Relaxed structures from a DFT study of the Rh adatom on Rh/Si-terminated MnP-type RhSi(101)

They can include metastable forms and reference structures, such as a clean host or a free molecule. Learned potentials proposed many of the starting structures, and made any amorphous part.

The clean face (10 Rh and 10 Si atoms), relaxed in r2SCAN with the first 8 atoms held:
20
Lattice="3.0898 0 0 0 8.4515 0 0 0 24" pbc="T T F"
Rh 2.317 4.032 6.5
Rh 0.772 8.242 6.517
Si 2.317 1.625 6.746
Si 2.317 6.398 7.222
Si 0.772 4.514 8.284
Si 0.772 0.836 8.761
Rh 2.317 2.67 8.989
Rh 0.772 6.88 9.007
Rh 2.317 0.39 10.695
Rh 0.772 4.597 10.691
Si 2.317 6.431 10.922
Si 2.317 2.745 11.388
Si 0.772 0.867 12.498
Si 0.772 5.593 12.938
Rh 0.772 3.218 13.165
Rh 2.317 7.453 13.17
Rh 0.772 0.898 14.848
Rh 2.317 5.134 14.782
Si 2.317 2.69 15.014
Si 0.772 6.979 15.161

A slab (40 Rh and 40 Si atoms), relaxed in r2SCAN with the first 32 atoms held:
80
Lattice="6.1796 -8.4515 0 6.1796 8.4515 0 0 0 24" pbc="T T F"
Rh 5.407 -4.42 6.5
Rh 8.497 -4.42 6.5
Rh 0.772 -0.209 6.517
Rh 3.862 -0.209 6.517
Rh 6.952 -0.209 6.517
Rh 10.042 -0.209 6.517
Rh 5.407 4.032 6.5
Rh 8.497 4.032 6.5
Si 5.407 -6.827 6.746
Si 2.317 1.625 6.746
Si 5.407 1.625 6.746
Si 8.497 1.625 6.746
Si 2.317 -2.053 7.222
Si 5.407 -2.053 7.222
Si 8.497 -2.053 7.222
Si 5.407 6.398 7.222
Si 3.862 -3.938 8.284
Si 6.952 -3.938 8.284
Si 3.862 4.514 8.284
Si 6.952 4.514 8.284
Si 0.772 0.836 8.761
Si 3.862 0.836 8.761
Si 6.952 0.836 8.761
Si 10.042 0.836 8.761
Rh 5.407 -5.782 8.989
Rh 3.862 -1.571 9.007
Rh 6.952 -1.571 9.007
Rh 10.042 -1.571 9.007
Rh 2.317 2.67 8.989
Rh 5.407 2.67 8.989
Rh 8.497 2.67 8.989
Rh 6.952 6.88 9.007
Rh 3.862 -3.854 10.691
Rh 6.952 -3.854 10.691
Rh 2.317 0.39 10.694
Rh 5.407 0.39 10.694
Rh 8.497 0.39 10.694
Rh 11.587 0.39 10.694
Rh 3.862 4.597 10.691
Rh 6.952 4.597 10.691
Si 2.317 -2.019 10.924
Si 5.407 -2.019 10.924
Si 8.497 -2.02 10.924
Si 5.407 6.432 10.924
Si 5.407 -5.707 11.387
Si 2.317 2.744 11.387
Si 5.407 2.744 11.387
Si 8.497 2.744 11.387
Si 0.773 0.87 12.498
Si 3.862 0.869 12.498
Si 6.952 0.87 12.498
Si 10.042 0.87 12.498
Si 3.862 -2.856 12.939
Si 6.952 -2.856 12.939
Si 10.042 -2.856 12.939
Si 6.952 5.595 12.939
Rh 3.862 -5.231 13.164
Rh 6.952 -5.231 13.164
Rh 2.317 -0.997 13.171
Rh 5.407 -0.997 13.171
Rh 8.497 -0.997 13.171
Rh 11.587 -0.997 13.171
Rh 3.862 3.22 13.164
Rh 6.952 3.22 13.164
Rh 5.407 -3.318 14.783
Rh 8.497 -3.318 14.783
Rh 0.772 0.9 14.846
Rh 3.862 0.9 14.846
Rh 6.952 0.9 14.846
Rh 10.042 0.9 14.846
Rh 5.407 5.134 14.783
Rh 8.497 5.134 14.783
Si 5.407 -5.76 15.015
Si 2.317 2.691 15.015
Si 5.407 2.691 15.015
Si 8.497 2.691 15.015
Si 3.862 -1.472 15.166
Si 6.952 -1.472 15.166
Si 10.042 -1.472 15.166
Si 6.952 6.979 15.166

A slab (41 Rh and 40 Si atoms), relaxed in r2SCAN with the first 32 atoms held:
81
Lattice="6.1796 -8.4515 0 6.1796 8.4515 0 0 0 24" pbc="T T F"
Rh 5.407 -4.42 6.5
Rh 8.497 -4.42 6.5
Rh 0.772 -0.209 6.517
Rh 3.862 -0.209 6.517
Rh 6.952 -0.209 6.517
Rh 10.042 -0.209 6.517
Rh 5.407 4.032 6.5
Rh 8.497 4.032 6.5
Si 5.407 -6.827 6.746
Si 2.317 1.625 6.746
Si 5.407 1.625 6.746
Si 8.497 1.625 6.746
Si 2.317 -2.053 7.222
Si 5.407 -2.053 7.222
Si 8.497 -2.053 7.222
Si 5.407 6.398 7.222
Si 3.862 -3.938 8.284
Si 6.952 -3.938 8.284
Si 3.862 4.514 8.284
Si 6.952 4.514 8.284
Si 0.772 0.836 8.761
Si 3.862 0.836 8.761
Si 6.952 0.836 8.761
Si 10.042 0.836 8.761
Rh 5.407 -5.782 8.989
Rh 3.862 -1.571 9.007
Rh 6.952 -1.571 9.007
Rh 10.042 -1.571 9.007
Rh 2.317 2.67 8.989
Rh 5.407 2.67 8.989
Rh 8.497 2.67 8.989
Rh 6.952 6.88 9.007
Rh 3.861 -3.859 10.693
Rh 6.952 -3.853 10.692
Rh 2.311 0.395 10.699
Rh 5.407 0.392 10.687
Rh 8.497 0.392 10.687
Rh 11.593 0.395 10.699
Rh 3.863 4.592 10.693
Rh 6.952 4.598 10.689
Si 2.317 -2.019 10.924
Si 5.406 -2.021 10.921
Si 8.498 -2.021 10.921
Si 5.407 6.433 10.924
Si 5.41 -5.698 11.397
Si 5.407 2.743 11.387
Si 8.498 2.743 11.386
Si 2.315 2.753 11.397
Si 0.772 0.868 12.501
Si 3.864 0.87 12.491
Si 6.952 0.866 12.496
Si 10.04 0.869 12.491
Si 3.855 -2.854 12.935
Si 6.952 -2.856 12.944
Si 10.049 -2.854 12.935
Si 6.952 5.597 12.933
Rh 5.411 -0.994 13.149
Rh 8.493 -0.994 13.149
Rh 3.859 -5.233 13.182
Rh 6.951 -5.241 13.179
Rh 2.317 -1.001 13.168
Rh 11.588 -1.001 13.168
Rh 3.866 3.219 13.182
Rh 6.953 3.216 13.158
Rh 5.392 -3.238 14.793
Rh 8.512 -3.238 14.792
Rh 0.772 0.852 14.839
Rh 3.895 0.892 14.84
Rh 6.952 0.902 14.845
Rh 10.009 0.892 14.84
Rh 5.426 5.135 14.784
Rh 8.478 5.135 14.784
Si 5.358 -5.805 15.038
Si 2.366 2.646 15.038
Si 5.428 2.705 15.041
Si 8.477 2.705 15.042
Si 3.846 -1.467 15.165
Si 6.952 -1.455 15.176
Si 10.057 -1.467 15.165
Si 6.952 6.976 15.19
Rh 6.952 -4.969 16.37

A slab (41 Rh and 40 Si atoms), relaxed in r2SCAN with the first 32 atoms held:
81
Lattice="6.1796 -8.4515 0 6.1796 8.4515 0 0 0 24" pbc="T T F"
Rh 5.407 -4.42 6.5
Rh 8.497 -4.42 6.5
Rh 0.772 -0.209 6.517
Rh 3.862 -0.209 6.517
Rh 6.952 -0.209 6.517
Rh 10.042 -0.209 6.517
Rh 5.407 4.032 6.5
Rh 8.497 4.032 6.5
Si 5.407 -6.827 6.746
Si 2.317 1.625 6.746
Si 5.407 1.625 6.746
Si 8.497 1.625 6.746
Si 2.317 -2.053 7.222
Si 5.407 -2.053 7.222
Si 8.497 -2.053 7.222
Si 5.407 6.398 7.222
Si 3.862 -3.938 8.284
Si 6.952 -3.938 8.284
Si 3.862 4.514 8.284
Si 6.952 4.514 8.284
Si 0.772 0.836 8.761
Si 3.862 0.836 8.761
Si 6.952 0.836 8.761
Si 10.042 0.836 8.761
Rh 5.407 -5.782 8.989
Rh 3.862 -1.571 9.007
Rh 6.952 -1.571 9.007
Rh 10.042 -1.571 9.007
Rh 2.317 2.67 8.989
Rh 5.407 2.67 8.989
Rh 8.497 2.67 8.989
Rh 6.952 6.88 9.007
Rh 3.865 -3.853 10.687
Rh 6.962 -3.848 10.695
Rh 2.317 0.386 10.69
Rh 5.406 0.386 10.693
Rh 8.497 0.394 10.698
Rh 11.588 0.385 10.693
Rh 3.852 4.603 10.695
Rh 6.949 4.598 10.687
Si 2.317 -2.024 10.919
Si 5.41 -2.022 10.925
Si 8.497 -2.005 10.937
Si 5.405 6.429 10.925
Si 5.417 -5.709 11.388
Si 2.317 2.737 11.381
Si 5.398 2.743 11.388
Si 8.498 2.747 11.392
Si 0.775 0.868 12.498
Si 3.859 0.868 12.498
Si 6.946 0.867 12.501
Si 10.048 0.867 12.502
Si 3.855 -2.859 12.93
Si 6.962 -2.858 12.949
Si 10.032 -2.858 12.95
Si 6.961 5.592 12.93
Rh 3.879 -5.231 13.149
Rh 6.937 3.221 13.149
Rh 6.968 -5.232 13.161
Rh 2.318 -1.001 13.167
Rh 5.399 -0.999 13.175
Rh 8.497 -0.996 13.184
Rh 11.596 -1 13.175
Rh 3.846 3.22 13.161
Rh 5.393 -3.324 14.779
Rh 8.497 -3.343 14.786
Rh 0.8 0.9 14.845
Rh 3.835 0.9 14.845
Rh 5.422 5.128 14.779
Rh 8.498 5.122 14.774
Rh 6.904 0.96 14.86
Rh 10.09 0.96 14.859
Si 5.442 -5.75 15.024
Si 5.373 2.701 15.023
Si 8.498 2.684 14.995
Si 2.317 2.716 15.051
Si 3.843 -1.47 15.18
Si 6.842 -1.481 15.187
Si 10.155 -1.481 15.188
Si 6.973 6.981 15.18
Rh 8.498 -0.735 16.463

A slab (41 Rh and 40 Si atoms), relaxed in r2SCAN with the first 32 atoms held:
81
Lattice="6.1796 -8.4515 0 6.1796 8.4515 0 0 0 24" pbc="T T F"
Rh 5.407 -4.42 6.5
Rh 8.497 -4.42 6.5
Rh 0.772 -0.209 6.517
Rh 3.862 -0.209 6.517
Rh 6.952 -0.209 6.517
Rh 10.042 -0.209 6.517
Rh 5.407 4.032 6.5
Rh 8.497 4.032 6.5
Si 5.407 -6.827 6.746
Si 2.317 1.625 6.746
Si 5.407 1.625 6.746
Si 8.497 1.625 6.746
Si 2.317 -2.053 7.222
Si 5.407 -2.053 7.222
Si 8.497 -2.053 7.222
Si 5.407 6.398 7.222
Si 3.862 -3.938 8.284
Si 6.952 -3.938 8.284
Si 3.862 4.514 8.284
Si 6.952 4.514 8.284
Si 0.772 0.836 8.761
Si 3.862 0.836 8.761
Si 6.952 0.836 8.761
Si 10.042 0.836 8.761
Rh 5.407 -5.782 8.989
Rh 3.862 -1.571 9.007
Rh 6.952 -1.571 9.007
Rh 10.042 -1.571 9.007
Rh 2.317 2.67 8.989
Rh 5.407 2.67 8.989
Rh 8.497 2.67 8.989
Rh 6.952 6.88 9.007
Rh 3.883 -3.871 10.697
Rh 6.929 -3.871 10.697
Rh 2.341 0.39 10.687
Rh 5.407 0.405 10.677
Rh 8.474 0.389 10.687
Rh 11.588 0.381 10.688
Rh 3.858 4.606 10.69
Rh 6.958 4.605 10.69
Si 2.337 -2.027 10.923
Si 5.407 -2.01 10.924
Si 8.477 -2.028 10.923
Si 5.408 6.436 10.937
Si 5.407 -5.718 11.412
Si 2.315 2.755 11.395
Si 5.408 2.759 11.384
Si 8.5 2.753 11.394
Si 0.779 0.839 12.461
Si 10.036 0.836 12.461
Si 3.87 0.894 12.499
Si 6.943 0.892 12.499
Si 3.898 -2.894 12.947
Si 6.914 -2.893 12.947
Si 10.033 -2.834 12.933
Si 6.963 5.614 12.934
Rh 5.405 -0.954 13.138
Rh 6.974 -5.297 13.181
Rh 2.38 -1.018 13.15
Rh 8.431 -1.018 13.15
Rh 11.592 -0.973 13.196
Rh 3.869 3.237 13.163
Rh 6.947 3.235 13.163
Rh 10.018 3.154 13.181
Rh 8.47 -3.317 14.777
Rh 5.406 -3.139 14.829
Rh 0.991 0.814 14.822
Rh 9.824 0.813 14.821
Rh 8.524 5.133 14.777
Rh 5.408 5.164 14.787
Rh 3.891 0.955 14.853
Rh 6.924 0.954 14.853
Si 2.314 2.749 15.049
Si 5.408 2.754 15.048
Si 8.501 2.748 15.051
Si 9.977 -1.52 15.189
Si 3.841 -1.404 15.163
Si 6.972 -1.405 15.164
Si 7.018 6.931 15.193
Rh 5.407 -5.701 15.435
Si 11.587 0.628 16.281

A slab (41 Rh and 40 Si atoms), relaxed in r2SCAN with the first 32 atoms held:
81
Lattice="6.1796 -8.4515 0 6.1796 8.4515 0 0 0 24" pbc="T T F"
Rh 5.407 -4.42 6.5
Rh 8.497 -4.42 6.5
Rh 0.772 -0.209 6.517
Rh 3.862 -0.209 6.517
Rh 6.952 -0.209 6.517
Rh 10.042 -0.209 6.517
Rh 5.407 4.032 6.5
Rh 8.497 4.032 6.5
Si 5.407 -6.827 6.746
Si 2.317 1.625 6.746
Si 5.407 1.625 6.746
Si 8.497 1.625 6.746
Si 2.317 -2.053 7.222
Si 5.407 -2.053 7.222
Si 8.497 -2.053 7.222
Si 5.407 6.398 7.222
Si 3.862 -3.938 8.284
Si 6.952 -3.938 8.284
Si 3.862 4.514 8.284
Si 6.952 4.514 8.284
Si 0.772 0.836 8.761
Si 3.862 0.836 8.761
Si 6.952 0.836 8.761
Si 10.042 0.836 8.761
Rh 5.407 -5.782 8.989
Rh 3.862 -1.571 9.007
Rh 6.952 -1.571 9.007
Rh 10.042 -1.571 9.007
Rh 2.317 2.67 8.989
Rh 5.407 2.67 8.989
Rh 8.497 2.67 8.989
Rh 6.952 6.88 9.007
Rh 3.862 -3.852 10.691
Rh 6.958 -3.861 10.694
Rh 2.317 0.391 10.701
Rh 5.397 0.391 10.689
Rh 8.497 0.395 10.684
Rh 11.597 0.391 10.689
Rh 3.856 4.59 10.695
Rh 6.953 4.6 10.691
Si 2.317 -2.017 10.927
Si 5.408 -2.021 10.924
Si 8.497 -2.015 10.924
Si 5.406 6.43 10.924
Si 5.421 -5.703 11.394
Si 2.317 2.742 11.389
Si 5.393 2.749 11.394
Si 8.497 2.745 11.387
Si 0.77 0.871 12.506
Si 3.865 0.871 12.505
Si 6.947 0.873 12.483
Si 10.047 0.872 12.482
Si 3.858 -2.857 12.942
Si 6.948 -2.85 12.932
Si 10.045 -2.849 12.932
Si 6.956 5.594 12.941
Rh 8.497 -0.978 13.148
Rh 3.87 -5.228 13.155
Rh 6.981 -5.237 13.195
Rh 2.317 -0.992 13.185
Rh 5.387 -0.998 13.162
Rh 11.607 -0.999 13.161
Rh 3.832 3.215 13.194
Rh 6.944 3.223 13.155
Rh 5.4 -3.32 14.786
Rh 8.497 -3.257 14.766
Rh 6.96 0.909 14.828
Rh 10.034 0.909 14.828
Rh 5.413 5.131 14.786
Rh 8.497 5.138 14.789
Rh 0.71 0.856 14.877
Rh 3.924 0.856 14.876
Si 5.4 -5.763 15.011
Si 5.414 2.688 15.011
Si 8.497 2.701 15.002
Si 6.935 -1.455 15.146
Si 10.059 -1.455 15.147
Si 2.317 2.8 15.119
Si 3.882 -1.48 15.201
Si 6.932 6.971 15.201
Rh 2.317 1.474 16.836

A slab (41 Rh and 40 Si atoms), relaxed in r2SCAN with the first 32 atoms held:
81
Lattice="6.1796 -8.4515 0 6.1796 8.4515 0 0 0 24" pbc="T T F"
Rh 5.407 -4.42 6.5
Rh 8.497 -4.42 6.5
Rh 0.772 -0.209 6.517
Rh 3.862 -0.209 6.517
Rh 6.952 -0.209 6.517
Rh 10.042 -0.209 6.517
Rh 5.407 4.032 6.5
Rh 8.497 4.032 6.5
Si 5.407 -6.827 6.746
Si 2.317 1.625 6.746
Si 5.407 1.625 6.746
Si 8.497 1.625 6.746
Si 2.317 -2.053 7.222
Si 5.407 -2.053 7.222
Si 8.497 -2.053 7.222
Si 5.407 6.398 7.222
Si 3.862 -3.938 8.284
Si 6.952 -3.938 8.284
Si 3.862 4.514 8.284
Si 6.952 4.514 8.284
Si 0.772 0.836 8.761
Si 3.862 0.836 8.761
Si 6.952 0.836 8.761
Si 10.042 0.836 8.761
Rh 5.407 -5.782 8.989
Rh 3.862 -1.571 9.007
Rh 6.952 -1.571 9.007
Rh 10.042 -1.571 9.007
Rh 2.317 2.67 8.989
Rh 5.407 2.67 8.989
Rh 8.497 2.67 8.989
Rh 6.952 6.88 9.007
Rh 6.974 -3.861 10.695
Rh 3.864 -3.828 10.685
Rh 2.328 0.377 10.699
Rh 5.428 0.384 10.694
Rh 8.489 0.385 10.684
Rh 11.562 0.372 10.678
Rh 3.862 4.603 10.711
Rh 6.929 4.607 10.69
Si 2.307 -2.018 10.934
Si 5.426 -2.017 10.929
Si 8.512 -2.018 10.935
Si 5.383 6.437 10.956
Si 5.386 -5.712 11.36
Si 2.334 2.729 11.404
Si 5.406 2.737 11.382
Si 8.495 2.754 11.377
Si 0.744 0.838 12.466
Si 3.882 0.839 12.495
Si 6.973 0.873 12.498
Si 10.04 0.875 12.471
Si 6.964 -2.884 12.925
Si 3.887 -2.794 12.932
Si 6.927 5.591 12.934
Rh 6.892 -5.29 13.133
Rh 3.862 -5.187 13.13
Si 10.041 -2.859 13.063
Rh 6.966 3.226 13.148
Rh 2.26 -0.987 13.199
Rh 5.506 -0.995 13.182
Rh 8.524 -0.987 13.168
Rh 11.545 -0.99 13.205
Rh 3.9 3.194 13.172
Rh 8.414 -3.517 14.705
Rh 5.468 -3.265 14.803
Rh 3.889 0.881 14.836
Rh 10.023 1.085 14.832
Rh 5.447 5.062 14.783
Rh 8.542 5.165 14.786
Rh 0.676 0.896 14.9
Rh 7.017 0.915 14.854
Si 5.395 -5.63 15.023
Si 2.304 2.603 14.981
Si 5.445 2.665 15.032
Si 8.459 2.789 15.034
Si 6.954 6.905 15.147
Si 3.928 -1.458 15.167
Si 7.205 -1.473 15.236
Rh 9.756 -1.439 15.574
Si 11.408 -0.137 16.34
